Relaxed structures: MgZn2Cl6

Biaxial strain was applied to MgZn2Cl6 in the (001) plane. Positive strain is tensile. Indices refer to the conventional cell of the ordered crystal (C2/m). The atoms and the rest of the lattice relaxed, so that the only stress is the imposed one.

MgZn2Cl6 (C2/m), -0.75% biaxial strain in the (001) plane, relaxed in r2SCAN+rVV10:
{"group": "C2/m", "cell": {"a": 15.382, "b": 3.538, "c": 7.184, "beta": 103.06}, "sites": [["Cl", "4i", 0.0031, 0.5, 0.2433], ["Cl", "4i", 0.1664, 0, 0.0971], ["Cl", "4i", 0.169, 0, 0.5721], ["Mg", "2a", 0, 0, 0], ["Zn", "4i", 0.1674, 0.5, 0.3346]]}

MgZn2Cl6 (C2/m), -0.75% biaxial strain in the (001) plane, relaxed in rVV10:
{"group": "C2/m", "cell": {"a": 15.446, "b": 3.593, "c": 7.195, "beta": 101.92}, "sites": [["Cl", "4i", 0.0014, 0.5, 0.2435], ["Cl", "4i", 0.1666, 0, 0.0932], ["Cl", "4i", 0.1678, 0, 0.5749], ["Mg", "2a", 0, 0, 0], ["Zn", "4i", 0.1671, 0.5, 0.3342]]}

MgZn2Cl6 (C2/m), -1.5% biaxial strain in the (001) plane, relaxed in r2SCAN+rVV10:
{"group": "C2/m", "cell": {"a": 15.291, "b": 3.511, "c": 7.232, "beta": 102.93}, "sites": [["Cl", "4i", 0.0019, 0.5, 0.2418], ["Cl", "4i", 0.1674, 0, 0.0987], ["Cl", "4i", 0.168, 0, 0.5706], ["Mg", "2a", 0, 0, 0], ["Zn", "4i", 0.1672, 0.5, 0.3348]]}

MgZn2Cl6 (C2/m), -1.5% biaxial strain in the (001) plane, relaxed in rVV10:
{"group": "C2/m", "cell": {"a": 15.354, "b": 3.566, "c": 7.249, "beta": 101.8}, "sites": [["Cl", "4i", 0.0002, 0.5, 0.2419], ["Cl", "4i", 0.1668, 0, 0.5732], ["Cl", "4i", 0.1676, 0, 0.095], ["Mg", "2a", 0, 0, 0], ["Zn", "4i", 0.1669, 0.5, 0.3344]]}

MgZn2Cl6 (C2/m), -2.25% biaxial strain in the (001) plane, relaxed in r2SCAN+rVV10:
{"group": "C2/m", "cell": {"a": 15.175, "b": 3.484, "c": 7.31, "beta": 102.91}, "sites": [["Cl", "4i", 0.0004, 0.5, 0.2393], ["Cl", "4i", 0.1666, 0, 0.5681], ["Cl", "4i", 0.1686, 0, 0.1013], ["Mg", "2a", 0, 0, 0], ["Zn", "4i", 0.1671, 0.5, 0.335]]}

MgZn2Cl6 (C2/m), -2.25% biaxial strain in the (001) plane, relaxed in rVV10:
{"group": "C2/m", "cell": {"a": 15.238, "b": 3.539, "c": 7.332, "beta": 101.81}, "sites": [["Cl", "4i", 0.0013, 0.5, 0.7609], ["Cl", "4i", 0.1653, 0, 0.5705], ["Cl", "4i", 0.1689, 0, 0.0979], ["Mg", "2a", 0, 0, 0], ["Zn", "4i", 0.1668, 0.5, 0.3346]]}

MgZn2Cl6 (C2/m), -2.25% biaxial strain in the (001) plane, other dimensions held, relaxed in r2SCAN+rVV10:
{"group": "C2/m", "cell": {"a": 15.174, "b": 3.484, "c": 7.129, "beta": 103.08}, "sites": [["Cl", "4i", 0.0014, 0.5, 0.2449], ["Cl", "4i", 0.1676, 0, 0.095], ["Cl", "4i", 0.1676, 0, 0.574], ["Mg", "2a", 0, 0, 0], ["Zn", "4i", 0.1671, 0.5, 0.3346]]}

MgZn2Cl6 (C2/m), -2.25% biaxial strain in the (001) plane, other dimensions held, relaxed in rVV10:
{"group": "C2/m", "cell": {"a": 15.238, "b": 3.539, "c": 7.13, "beta": 101.86}, "sites": [["Cl", "4i", 0.0001, 0.5, 0.7545], ["Cl", "4i", 0.1666, 0, 0.577], ["Cl", "4i", 0.1678, 0, 0.0909], ["Mg", "2a", 0, 0, 0], ["Zn", "4i", 0.1669, 0.5, 0.3342]]}
